Relaxed point defects in BaTiN2 (P21/c)

Each is one defect in a periodic cell, named by the atoms that it adds and removes. Nearby atoms may have rearranged, and its site needn't be the most stable one. Unless it was free, the lattice is the bulk crystal's, which may come from another functional.

Ba in place of one N atom (Ba13N23Ti12, charge +5), loosely relaxed in r2SCAN:
48
Lattice="-2.2 -7.7597 5.6475 6.5649 -7.7597 0.0074 4.3649 7.7597 5.6549" pbc="T T T"
N 4.719 -5.815 0.746
Ba 3.49 -3.337 1.616
N 0.375 -2.018 2.097
N 4.25 -8.274 2.545
Ti 4.78 -6.438 2.55
N 4.435 -0.924 2.451
N 3.37 -5.483 3.337
Ti 5.94 -8.778 3.36
N 6.505 -6.958 3.361
Ti 6.039 -1.218 3.413
N 3.786 1.875 3.437
Ba 0.665 -4.366 3.721
Ba 7.44 -4.527 3.836
Ba 2.436 -8.265 4.593
Ba 2.494 -0.58 4.685
N 3.312 -10.998 4.932
N 3.289 4.598 4.897
Ti 3.777 -4.9 5.08
Ti 3.754 -12.86 5.192
N 6.083 -9.371 5.239
N 6.34 -1.605 5.204
Ti 3.738 2.726 5.163
N 3.271 -3.11 5.282
Ba 8.959 -0.575 5.626
N 5.565 -4.442 5.753
Ti 4.792 -10.51 5.955
N 5.402 3.175 6.037
Ti 4.907 5.008 5.963
N 5.448 -12.239 6.114
Ti 5.011 -2.685 6.096
N 2.75 -6.035 6.258
N 2.455 1.85 6.283
Ba 6.197 -6.764 6.358
Ba -0.425 -7.311 6.73
Ba 6.065 0.68 6.869
Ba 1.655 -3.863 7.26
Ba 7.959 -3.398 7.612
N 2.286 -0.87 7.792
Ti 2.773 -6.83 7.964
N 5.159 -2.255 7.955
Ti 2.601 1.045 8.032
Ba 6.674 -9.179 8.306
N 4.539 -7.317 8.697
Ti 3.904 -1.232 8.916
N 4.294 0.657 8.879
N 7.841 -5.922 9.134
Ba 5.053 -4.561 9.563
N 4.059 -1.772 10.743

Ba in place of one N atom (Ba13N23Ti12, charge -1), loosely relaxed in r2SCAN:
48
Lattice="-2.2 -7.7597 5.6475 6.5649 -7.7597 0.0074 4.3649 7.7597 5.6549" pbc="T T T"
N 4.789 -5.908 0.665
Ba 3.684 -3.409 1.743
N 0.878 -2.055 2.15
N 4.424 -8.437 2.481
Ti 4.837 -6.542 2.489
N 4.344 -0.8 2.489
Ti 6.204 -8.795 3.232
N 6.712 -6.953 3.193
Ti 6.116 -1.241 3.245
N 3.428 -5.702 3.442
N 3.667 2.156 3.427
Ba 0.792 -4.37 3.755
Ba 2.514 -8.212 4.472
Ba 7.346 -4.489 4.58
Ba 2.529 -0.552 4.618
Ba 9.09 -0.556 4.735
Ti 3.488 -12.755 4.883
N 3.393 -10.865 5.023
N 6.536 -9.52 4.992
N 6.295 -1.853 5.072
Ti 3.641 -5.028 5.253
N 3.19 -3.165 5.302
Ti 3.769 2.733 5.251
N 3.271 4.603 5.37
Ti 4.938 -9.994 5.843
N 5.51 3.089 6.029
Ti 4.933 -2.765 6.073
Ti 5.042 4.944 6.075
N 5.307 -4.641 6.223
N 2.377 -6.031 6.253
N 2.543 1.686 6.256
Ba -0.134 -7.637 6.605
Ba 6.205 0.543 6.688
Ba 6.21 -7.215 6.824
Ba 5.167 -12.6 7.246
Ba 1.485 -3.186 7.475
Ba 7.992 -3.143 7.619
N 5.19 -9.935 7.775
N 5.104 -2.058 7.819
Ti 2.643 -6.707 8.045
Ti 2.576 1.165 8.091
N 2.116 -0.685 8.189
N 4.368 0.748 8.802
N 4.362 -7.135 8.865
N 7.588 -5.682 8.851
Ti 3.889 -1.079 8.884
Ba 4.929 -4.424 9.331
N 4.086 -1.872 10.628

Ba in place of one N atom (Ba13N23Ti12, charge -3), loosely relaxed in r2SCAN:
48
Lattice="-2.2 -7.7597 5.6475 6.5649 -7.7597 0.0074 4.3649 7.7597 5.6549" pbc="T T T"
N 4.383 -5.879 0.524
Ba 3.652 -3.402 1.727
N 0.885 -2.099 2.156
Ti 4.898 -6.488 2.288
N 4.428 -8.391 2.357
N 4.345 -0.811 2.428
N 6.774 -6.947 2.98
Ti 6.189 -8.773 3.153
Ti 6.131 -1.238 3.187
N 3.654 -5.635 3.491
N 3.667 2.094 3.48
Ba 0.816 -4.409 3.773
Ba 2.624 -8.176 4.408
Ba 7.169 -4.429 4.484
Ba 2.495 -0.53 4.566
Ba 9.058 -0.559 4.697
N 6.363 -9.382 4.973
N 6.252 -1.843 5.021
Ti 3.495 -12.785 5.078
N 3.308 -10.858 5.117
Ti 3.598 -4.96 5.298
Ti 3.644 2.707 5.293
N 3.177 -3.067 5.364
N 3.187 4.587 5.37
Ti 4.908 -10.119 5.926
Ti 4.953 -2.715 6.118
N 5.383 3.016 6.085
Ti 4.969 4.878 6.087
N 2.241 -5.955 6.233
N 5.283 -4.637 6.246
N 2.355 1.738 6.301
Ba -0.134 -7.822 6.451
Ba 6.217 0.539 6.631
Ba 6.251 -7.182 6.841
Ba -0.708 -5.015 7.304
Ba 1.675 -3.044 7.626
Ba 8.014 -3.228 7.663
N 5.281 -9.982 7.838
N 5.193 -2.02 7.847
Ti 2.606 -6.701 8.009
N 2.157 -0.634 8.197
Ti 2.598 1.237 8.164
N 4.367 -7.12 8.804
Ti 3.935 -1.063 8.885
N 4.449 0.762 8.911
N 7.64 -5.694 8.999
Ba 4.945 -4.486 9.405
N 4.029 -2.045 10.564

Ba in place of one N atom (Ba13N23Ti12, charge +2, atomic moments summing to 0.6 μB), loosely relaxed in r2SCAN:
48
Lattice="-2.2 -7.7597 5.6475 6.5649 -7.7597 0.0074 4.3649 7.7597 5.6549" pbc="T T T"
N 4.946 -5.833 0.677
Ba 2.18 -0.247 1.054
Ba 3.767 -3.456 1.741
N 0.749 -2.187 2.171
N 4.435 -8.394 2.439
Ti 4.959 -6.579 2.432
N 4.369 -0.813 2.513
N 6.753 -7.026 3.078
Ti 6.168 -8.858 3.239
Ti 6.117 -1.244 3.228
N 3.58 2.083 3.379
N 3.78 -5.577 3.546
Ba 0.848 -4.36 3.765
Ba 2.555 -8.133 4.4
Ba 7.178 -4.366 4.477
Ba 2.513 -0.522 4.654
Ba 9.143 -0.461 4.748
Ti 3.638 -12.662 4.929
N 3.23 -10.804 4.96
N 6.364 -9.477 5.053
N 6.222 -1.824 5.058
Ti 3.661 2.703 5.184
N 3.166 4.557 5.283
Ti 3.64 -4.958 5.363
N 3.155 -3.119 5.385
Ti 4.795 -10.137 5.885
N 5.394 3.049 5.983
Ti 4.906 4.87 6.037
Ti 4.892 -2.674 6.135
N 2.327 -6.032 6.248
N 2.409 1.737 6.225
N 5.302 -4.539 6.3
Ba 6.195 0.545 6.622
Ba 6.211 -7.128 6.77
Ba -0.779 -5.129 7.215
Ba 7.955 -3.171 7.585
Ba 1.551 -3.019 7.596
N 4.948 -10.317 7.815
N 5.128 -1.937 7.848
Ti 2.646 -6.7 8.037
Ti 2.602 1.232 8.054
N 2.131 -0.602 8.175
N 4.399 -7.162 8.8
N 4.373 0.821 8.838
N 7.69 -5.64 8.917
Ti 3.888 -1.004 8.904
Ba 4.985 -4.363 9.379
N 3.937 -1.954 10.575

Ba in place of one N atom (Ba13N23Ti12, charge +4, atomic moments summing to 0.6 μB), loosely relaxed in r2SCAN:
48
Lattice="-2.2 -7.7597 5.6475 6.5649 -7.7597 0.0074 4.3649 7.7597 5.6549" pbc="T T T"
N 4.971 -5.794 0.625
Ba 2.252 -0.388 1.076
Ba 3.79 -3.483 1.75
N 0.692 -2.219 2.154
N 4.434 -8.358 2.393
Ti 4.995 -6.558 2.393
N 4.452 -0.88 2.485
N 6.789 -7.05 2.989
Ti 6.139 -8.857 3.19
Ti 6.171 -1.287 3.243
N 3.535 1.977 3.371
N 3.868 -5.57 3.574
Ba 0.938 -4.324 3.729
Ba 2.546 -8.079 4.336
Ba 7.091 -4.434 4.425
Ba 2.491 -0.53 4.679
Ba 9.163 -0.45 4.762
Ti 3.675 -12.618 4.946
N 3.221 -10.799 5.013
N 6.247 -9.447 5.049
N 6.218 -1.86 5.056
Ti 3.616 2.671 5.165
N 3.142 4.527 5.208
Ti 3.645 -4.947 5.403
N 3.128 -3.123 5.422
Ti 4.772 -10.137 5.947
N 5.346 3.023 5.971
Ti 4.856 4.838 6.008
Ti 4.869 -2.645 6.16
N 2.354 1.754 6.229
N 2.365 -6.086 6.269
N 5.286 -4.505 6.362
Ba 6.205 0.536 6.521
Ba 6.222 -7.078 6.785
Ba -0.565 -5.25 7.2
Ba 7.942 -3.147 7.492
Ba 1.572 -2.972 7.717
N 5.023 -10.389 7.809
N 5.11 -1.804 7.839
Ti 2.678 -6.75 8.051
Ti 2.576 1.287 8.063
N 2.109 -0.537 8.171
N 4.432 -7.199 8.834
N 7.701 -5.556 8.946
Ti 3.853 -0.936 8.934
N 4.244 0.937 9.066
Ba 4.976 -4.33 9.364
N 3.865 -1.981 10.525

Ti in place of one N atom (Ba12N23Ti13, charge +1, atomic moments summing to 1.5 μB), loosely relaxed in r2SCAN:
48
Lattice="-2.2 -7.7597 5.6475 6.5649 -7.7597 0.0074 4.3649 7.7597 5.6549" pbc="T T T"
Ba 3.604 -3.279 1.63
Ti 7.165 -4.885 1.694
Ti 4.74 -6.325 2.116
N 4.439 -8.252 2.2
N 0.826 -1.857 2.251
N 4.394 -0.839 2.617
N 6.7 -6.569 2.706
Ti 6.133 -8.473 3.083
Ti 6.114 -1.466 3.23
N 3.571 -5.548 3.414
Ba 0.82 -4.36 3.691
N 4.325 2.153 3.651
Ba 2.656 -8.167 4.319
Ba 7.379 -4.475 4.539
Ba 2.563 -0.655 4.629
Ba 9.08 -0.514 4.689
N 5.962 -9.1 4.91
N 3.234 -10.837 4.952
Ti 3.473 -12.758 5.136
N 6.255 -1.942 5.064
Ti 3.684 -5.022 5.273
N 3.165 -3.194 5.439
Ti 3.851 2.755 5.403
N 3.239 4.574 5.364
Ti 4.793 -10.291 5.849
N 8.541 1.943 5.998
N 5.364 -4.642 6.223
Ti 4.938 -2.787 6.175
Ti 4.936 5.076 6.187
N 2.535 -6.162 6.273
N 2.563 1.63 6.25
Ba -0.046 -7.413 6.432
N 5.402 3.244 6.413
Ba 6.12 0.501 6.577
Ba 6.316 -7.135 6.785
Ba 1.509 -3.44 7.671
Ba 7.996 -3.168 7.723
N 4.846 -10.655 7.787
N 5.216 -2.092 7.915
Ti 2.868 -6.826 8.062
Ti 2.669 1.083 8.1
N 2.18 -0.758 8.181
N 4.598 -7.473 8.708
Ti 3.924 -1.156 8.944
N 7.893 -5.709 9.038
N 4.399 0.694 8.962
Ba 4.922 -4.482 9.518
N 4.043 -1.887 10.711

Ti in place of one N atom (Ba12N23Ti13, charge +3, atomic moments summing to 1.6 μB), loosely relaxed in r2SCAN:
48
Lattice="-2.2 -7.7597 5.6475 6.5649 -7.7597 0.0074 4.3649 7.7597 5.6549" pbc="T T T"
N 4.976 -5.574 0.698
Ti 6.718 -4.987 1.65
Ba 3.626 -3.258 1.641
N 0.81 -1.847 2.229
N 4.388 -8.317 2.338
Ti 4.655 -6.452 2.397
N 4.402 -0.843 2.651
N 6.592 -6.598 2.888
Ti 6.137 -8.586 3.166
Ti 6.116 -1.471 3.252
N 3.4 -5.589 3.457
Ba 0.828 -4.351 3.644
N 4.315 2.209 3.585
Ba 2.493 -8.198 4.396
Ba 7.419 -4.476 4.566
Ba 2.548 -0.675 4.661
Ba 9.145 -0.458 4.733
N 3.36 -10.792 4.796
Ti 3.752 -12.646 4.85
N 6.17 -9.223 4.982
N 6.261 -1.946 5.085
Ti 3.63 -5.04 5.309
Ti 3.906 2.781 5.342
N 3.299 4.614 5.332
N 3.121 -3.22 5.459
Ti 4.839 -10.254 5.84
Ti 4.995 5.086 6.144
N 5.335 -4.643 6.202
Ti 4.898 -2.802 6.152
N 2.643 1.617 6.18
N 2.51 -6.189 6.309
N 5.509 3.254 6.304
Ba -0.06 -7.394 6.552
Ba 6.02 0.469 6.627
Ba 6.292 -7.121 6.74
Ba 1.421 -3.414 7.619
Ba 7.97 -3.122 7.572
N 4.703 -10.793 7.746
N 5.129 -2.068 7.887
Ti 2.62 1.069 8.006
Ti 2.889 -6.825 8.083
N 2.115 -0.76 8.164
N 4.634 -7.496 8.727
N 7.778 -5.702 8.893
Ti 3.858 -1.138 8.941
N 4.312 0.722 8.898
Ba 4.955 -4.429 9.418
N 4.104 -1.824 10.719

Ti in place of one N atom (Ba12N23Ti13, charge +5), loosely relaxed in r2SCAN:
48
Lattice="-2.2 -7.7597 5.6475 6.5649 -7.7597 0.0074 4.3649 7.7597 5.6549" pbc="T T T"
N 5.128 -5.531 0.716
Ba 3.6 -3.246 1.634
Ti 6.696 -4.967 1.677
N 0.804 -1.817 2.259
N 4.41 -8.33 2.378
Ti 4.618 -6.491 2.382
N 4.381 -0.854 2.62
N 6.564 -6.514 2.872
Ti 6.15 -8.585 3.193
Ti 6.077 -1.496 3.256
N 3.395 -5.619 3.423
Ba 0.86 -4.372 3.625
N 4.373 2.194 3.599
Ba 2.479 -8.214 4.418
Ba 7.441 -4.486 4.614
Ti 3.785 -12.66 4.748
N 3.52 -10.808 4.723
Ba 2.572 -0.682 4.682
Ba 9.103 -0.51 4.701
N 6.186 -9.237 5.023
N 6.252 -1.946 5.089
Ti 3.64 -5.046 5.298
Ti 3.929 2.788 5.344
N 3.31 4.62 5.317
N 3.126 -3.235 5.429
Ti 4.921 -10.3 5.838
N 5.322 -4.638 6.218
Ti 4.885 -2.8 6.157
N 2.671 1.622 6.191
Ti 4.984 5.109 6.153
N 2.505 -6.182 6.297
N 5.513 3.287 6.326
Ba -0.062 -7.377 6.57
Ba 5.94 0.462 6.611
Ba 6.29 -7.095 6.744
Ba 7.957 -3.076 7.541
Ba 1.473 -3.43 7.63
N 4.627 -10.878 7.758
N 5.085 -2.036 7.894
Ti 2.597 1.073 8.005
Ti 2.893 -6.84 8.06
N 2.098 -0.742 8.173
N 4.63 -7.557 8.689
N 7.692 -5.675 8.864
Ti 3.832 -1.12 8.979
N 4.249 0.763 8.952
Ba 4.916 -4.423 9.401
N 4.118 -1.802 10.755

Ti in place of one N atom (Ba12N23Ti13, charge -1, atomic moments summing to 1.4 μB), loosely relaxed in r2SCAN:
48
Lattice="-2.2 -7.7597 5.6475 6.5649 -7.7597 0.0074 4.3649 7.7597 5.6549" pbc="T T T"
Ti 7.106 -4.94 1.676
Ba 3.615 -3.278 1.654
Ti 4.729 -6.332 2.134
N 4.435 -8.29 2.242
N 0.854 -1.851 2.228
N 4.404 -0.834 2.628
N 6.706 -6.595 2.786
Ti 6.149 -8.489 3.1
Ti 6.149 -1.431 3.221
N 3.5 -5.584 3.414
Ba 0.808 -4.354 3.71
N 4.298 2.155 3.657
Ba 2.633 -8.187 4.34
Ba 7.393 -4.426 4.512
Ba 2.547 -0.637 4.612
Ba 9.103 -0.499 4.708
N 6.087 -9.155 4.92
N 3.267 -10.84 4.978
Ti 3.471 -12.793 5.147
N 6.257 -1.917 5.063
Ti 3.658 -5.024 5.26
N 3.162 -3.176 5.441
Ti 3.845 2.773 5.406
N 3.253 4.597 5.382
Ti 4.853 -10.302 5.861
N 8.498 1.941 6.013
N 5.361 -4.664 6.19
Ti 4.953 -2.802 6.164
N 2.557 1.647 6.25
Ti 4.969 5.081 6.181
N 2.473 -6.118 6.275
Ba -0.099 -7.363 6.396
N 5.417 3.242 6.388
Ba 6.12 0.51 6.605
Ba 6.331 -7.154 6.765
Ba 1.48 -3.429 7.67
Ba 8.017 -3.209 7.725
N 4.928 -10.601 7.802
N 5.228 -2.101 7.903
Ti 2.844 -6.816 8.054
Ti 2.642 1.082 8.102
N 2.157 -0.774 8.163
N 4.593 -7.411 8.694
Ti 3.92 -1.165 8.918
N 4.391 0.693 8.943
N 7.842 -5.726 9.023
Ba 4.927 -4.506 9.485
N 4.069 -1.888 10.689

Ti in place of one N atom (Ba12N23Ti13, charge -3), loosely relaxed in r2SCAN:
48
Lattice="-2.2 -7.7597 5.6475 6.5649 -7.7597 0.0074 4.3649 7.7597 5.6549" pbc="T T T"
N 4.578 -5.988 0.622
Ba 3.63 -3.294 1.817
N 0.739 -2.095 2.34
Ti 4.781 -6.618 2.42
N 4.406 -0.753 2.427
N 4.32 -8.491 2.593
Ti 6.287 -1.075 3.117
N 6.563 -6.995 3.201
Ti 6.071 -8.836 3.402
N 3.423 -5.668 3.377
N 3.52 2.044 3.512
Ba 0.628 -4.572 3.732
Ba 7.421 -4.381 3.843
Ba 2.481 -0.518 4.605
Ba 2.53 -8.281 4.699
Ba 9.154 -0.611 4.768
N 6.363 -1.717 4.933
Ti 3.705 -4.926 5.111
Ti 3.699 -12.821 5.246
N 3.275 -10.944 5.175
N 3.232 -3.088 5.185
N 6.261 -9.324 5.327
Ti 3.675 2.727 5.327
N 3.239 4.587 5.474
N 5.509 -4.444 5.75
Ti 5.018 -2.648 5.949
N 5.466 -12.403 6.021
Ti 4.918 -10.556 6.088
N 5.439 3.103 6.148
Ti 5 4.975 6.187
N 2.549 -5.942 6.272
N 2.365 1.762 6.302
Ba 5.928 -6.744 6.56
Ba -0.404 -7.272 6.724
Ba 6.21 0.529 6.698
Ti 6.894 -8.997 7.336
Ba 1.543 -3.673 7.34
Ba 7.952 -3.338 7.541
N 5.219 -2.158 7.823
Ti 2.414 0.935 8.02
Ti 2.591 -6.677 8.097
N 2.144 -1.086 8.144
N 4.273 0.646 8.76
N 4.319 -6.915 8.855
Ti 3.933 -1.231 8.9
N 7.911 -5.695 9.11
Ba 5.077 -4.428 9.68
N 4.091 -1.839 10.75

Ti in place of one N atom (Ba12N23Ti13, charge +2, atomic moments summing to 2.3 μB), relaxed in r2SCAN:
48
Lattice="-2.2 -7.7597 5.6475 6.5649 -7.7597 0.0074 4.3649 7.7597 5.6549" pbc="T T T"
N 4.932 -5.596 0.676
Ti 6.764 -4.928 1.623
Ba 3.649 -3.276 1.668
N 0.823 -1.868 2.237
N 4.367 -8.334 2.337
Ti 4.682 -6.471 2.384
N 4.401 -0.831 2.67
N 6.567 -6.659 2.921
Ti 6.126 -8.602 3.174
Ti 6.118 -1.46 3.268
N 3.403 -5.596 3.449
N 4.336 2.214 3.597
Ba 0.815 -4.356 3.667
Ba 2.469 -8.181 4.397
Ba 7.444 -4.505 4.494
Ba 2.532 -0.687 4.681
Ba 9.144 -0.451 4.728
N 3.316 -10.769 4.789
Ti 3.706 -12.638 4.856
N 6.17 -9.262 4.989
N 6.287 -1.942 5.093
Ti 3.65 -5.051 5.292
N 3.312 4.61 5.336
N 3.142 -3.225 5.425
Ti 3.912 2.78 5.35
Ti 4.796 -10.241 5.842
Ti 4.917 -2.812 6.138
N 5.359 -4.652 6.179
N 2.63 1.626 6.178
Ti 5.008 5.088 6.151
N 2.533 -6.19 6.313
N 5.52 3.25 6.31
Ba -0.07 -7.372 6.648
Ba 6.052 0.474 6.639
Ba 6.298 -7.119 6.74
Ba 7.972 -3.128 7.541
Ba 1.41 -3.455 7.594
N 4.679 -10.722 7.748
N 5.111 -2.079 7.878
Ti 2.62 1.088 8.011
Ti 2.899 -6.818 8.094
N 2.105 -0.745 8.153
N 4.637 -7.478 8.745
N 7.767 -5.696 8.877
Ti 3.845 -1.134 8.93
N 4.329 0.719 8.867
Ba 4.957 -4.41 9.442
N 4.093 -1.807 10.71

Ti in place of one N atom (Ba12N23Ti13, charge +4, atomic moments summing to 0.8 μB), loosely relaxed in r2SCAN:
48
Lattice="-2.2 -7.7597 5.6475 6.5649 -7.7597 0.0074 4.3649 7.7597 5.6549" pbc="T T T"
N 5.047 -5.613 0.68
Ba 3.626 -3.264 1.631
Ti 6.761 -4.975 1.689
N 0.803 -1.834 2.249
N 4.406 -8.318 2.361
Ti 4.655 -6.463 2.392
N 4.385 -0.848 2.629
N 6.584 -6.569 2.899
Ti 6.139 -8.586 3.183
Ti 6.089 -1.483 3.254
N 3.407 -5.592 3.434
Ba 0.847 -4.365 3.63
N 4.357 2.205 3.587
Ba 2.486 -8.197 4.396
Ba 7.434 -4.482 4.599
Ba 2.557 -0.681 4.672
Ba 9.126 -0.481 4.712
Ti 3.697 -12.651 4.806
N 3.407 -10.79 4.781
N 6.158 -9.239 5.011
N 6.257 -1.938 5.086
Ti 3.638 -5.038 5.3
Ti 3.923 2.782 5.34
N 3.303 4.612 5.329
N 3.125 -3.224 5.445
Ti 4.872 -10.292 5.836
N 5.328 -4.634 6.21
Ti 4.892 -2.793 6.155
N 2.665 1.616 6.181
Ti 4.987 5.098 6.152
N 2.506 -6.187 6.292
N 5.513 3.271 6.316
Ba -0.065 -7.389 6.563
Ba 5.995 0.471 6.624
Ba 6.294 -7.103 6.736
Ba 1.464 -3.417 7.63
Ba 7.966 -3.088 7.568
N 4.656 -10.845 7.76
N 5.11 -2.046 7.891
Ti 2.612 1.077 8.006
Ti 2.89 -6.833 8.06
N 2.113 -0.748 8.169
N 4.629 -7.531 8.695
N 7.737 -5.689 8.861
N 4.284 0.748 8.934
Ti 3.849 -1.122 8.962
Ba 4.913 -4.423 9.392
N 4.104 -1.811 10.738

Ti in place of one N atom (Ba12N23Ti13, charge -2, atomic moments summing to 2.1 μB), loosely relaxed in r2SCAN:
48
Lattice="-2.2 -7.7597 5.6475 6.5649 -7.7597 0.0074 4.3649 7.7597 5.6549" pbc="T T T"
N 4.591 -5.99 0.608
Ba 3.609 -3.291 1.825
N 0.686 -2.121 2.315
Ti 4.781 -6.591 2.41
N 4.443 -0.782 2.419
N 4.305 -8.464 2.525
N 6.547 -6.992 3.186
Ti 6.24 -1.112 3.152
N 3.409 -5.655 3.349
Ti 6.038 -8.833 3.363
N 3.542 1.956 3.53
Ba 7.455 -4.408 3.774
Ba 0.666 -4.498 3.859
Ba 2.458 -0.535 4.578
Ba 2.545 -8.276 4.665
Ba 9.092 -0.589 4.845
N 6.397 -1.708 4.972
Ti 3.692 -4.932 5.085
Ti 3.675 -12.778 5.22
N 3.265 -10.912 5.247
N 3.234 -3.08 5.18
N 6.227 -9.303 5.267
Ti 3.682 2.688 5.316
N 3.239 4.549 5.406
N 5.508 -4.458 5.704
Ti 5.024 -2.674 5.92
N 5.427 -12.434 5.982
Ti 4.965 -10.575 6.107
N 5.446 3.082 6.098
N 2.568 -5.99 6.243
Ti 4.986 4.941 6.17
N 2.382 1.725 6.3
Ba 5.959 -6.712 6.517
Ba -0.392 -7.238 6.729
Ba 6.165 0.549 6.77
Ti 6.875 -9.018 7.29
Ba 7.945 -3.309 7.514
Ba 1.924 -3.616 7.641
N 5.08 -2.2 7.812
Ti 2.42 0.986 8.048
Ti 2.632 -6.693 8.065
N 2.087 -1.003 8.223
N 4.365 -6.985 8.825
N 4.257 0.682 8.819
Ti 3.895 -1.185 8.945
N 7.849 -5.656 9.078
Ba 5.095 -4.467 9.644
N 4.058 -1.826 10.771

Ti in place of one Ba atom (Ba11N24Ti13, charge +2), relaxed in r2SCAN:
48
Lattice="-2.2 -7.7597 5.6475 6.5649 -7.7597 0.0074 4.3649 7.7597 5.6549" pbc="T T T"
N 4.623 -6.084 0.534
Ti 1.902 -0.591 1.618
Ba 3.687 -3.601 1.817
Ti 5.142 -6.784 2.213
N 1.066 -2.237 2.28
N 3.767 -0.665 2.333
N 4.514 -8.565 2.47
N 7.055 -7.405 2.7
Ti 6.196 -9.057 3.253
Ti 5.769 -1.137 3.274
N 3.581 2.373 3.298
N 4.34 -5.653 3.489
Ba 7.289 -4.565 3.687
Ba 0.741 -4.673 4.215
Ba 2.559 -8.351 4.596
Ba 9.056 -0.613 4.62
Ba 2.491 -0.589 4.87
N 6.236 -9.464 5.11
N 6.094 -1.591 5.096
Ti 3.763 2.798 5.131
Ti 3.742 -12.826 5.214
Ti 3.942 -4.995 5.249
N 3.209 -10.978 5.255
N 3.355 -3.178 5.294
N -0.476 -9.024 5.435
N 3.289 4.645 5.365
N 5.577 3.219 5.808
N 5.402 -12.324 6.1
Ti 4.894 -10.52 6.087
N 2.562 -6 6.106
Ti 5.017 4.975 6.084
N 5.561 -4.538 6.198
Ti 4.997 -2.703 6.194
N 2.545 1.782 6.184
Ba 6.215 0.6 6.674
Ba 6.054 -7.253 6.821
Ba 7.978 -3.405 7.413
Ba 1.471 -3.241 7.386
N 4.793 -9.884 7.901
Ti 2.357 -6.599 7.892
Ti 2.632 1.165 7.992
N 5.018 -2.105 8.051
N 2.159 -0.687 8.179
N 4.049 -7.098 8.709
N 4.405 0.779 8.696
N 7.958 -5.618 9.038
Ti 3.856 -0.986 9.049
Ba 5.124 -4.558 9.367

Ti in place of one Ba atom (Ba11N24Ti13, charge +1, atomic moments summing to 0.8 μB), loosely relaxed in r2SCAN:
48
Lattice="-2.2 -7.7597 5.6475 6.5649 -7.7597 0.0074 4.3649 7.7597 5.6549" pbc="T T T"
N 4.62 -6.062 0.526
Ti 1.895 -0.605 1.638
Ba 3.671 -3.602 1.814
Ti 5.116 -6.784 2.219
N 0.969 -2.286 2.286
N 4.48 -8.569 2.446
N 3.815 -0.697 2.36
N 7.017 -7.349 2.657
Ti 6.194 -9.024 3.255
Ti 5.787 -1.146 3.275
N 3.592 2.346 3.306
N 4.301 -5.639 3.493
Ba 7.295 -4.611 3.663
Ba 0.742 -4.631 4.172
Ba 2.548 -8.349 4.591
Ba 9.074 -0.612 4.633
Ba 2.501 -0.598 4.852
N 6.235 -9.429 5.132
N 6.075 -1.592 5.107
Ti 3.773 2.793 5.136
Ti 3.751 -12.811 5.22
N 3.212 -10.964 5.276
Ti 3.928 -5.002 5.259
N 3.337 -3.183 5.331
N 3.295 4.635 5.34
N -0.466 -8.996 5.4
N 5.587 3.202 5.8
N 5.427 -12.3 6.079
Ti 4.909 -10.502 6.095
N 2.56 -6.02 6.114
Ti 5.037 4.983 6.062
N 5.557 -4.55 6.197
Ti 4.994 -2.713 6.21
N 2.532 1.774 6.172
Ba 6.219 0.592 6.683
Ba 6.073 -7.244 6.838
Ba 8.002 -3.395 7.399
Ba 1.46 -3.255 7.415
N 4.829 -9.898 7.923
Ti 2.372 -6.624 7.9
Ti 2.634 1.164 7.984
N 5.03 -2.109 8.057
N 2.143 -0.682 8.183
N 4.074 -7.107 8.712
N 4.403 0.788 8.679
N 7.977 -5.598 9.04
Ti 3.853 -0.986 9.055
Ba 5.135 -4.559 9.363
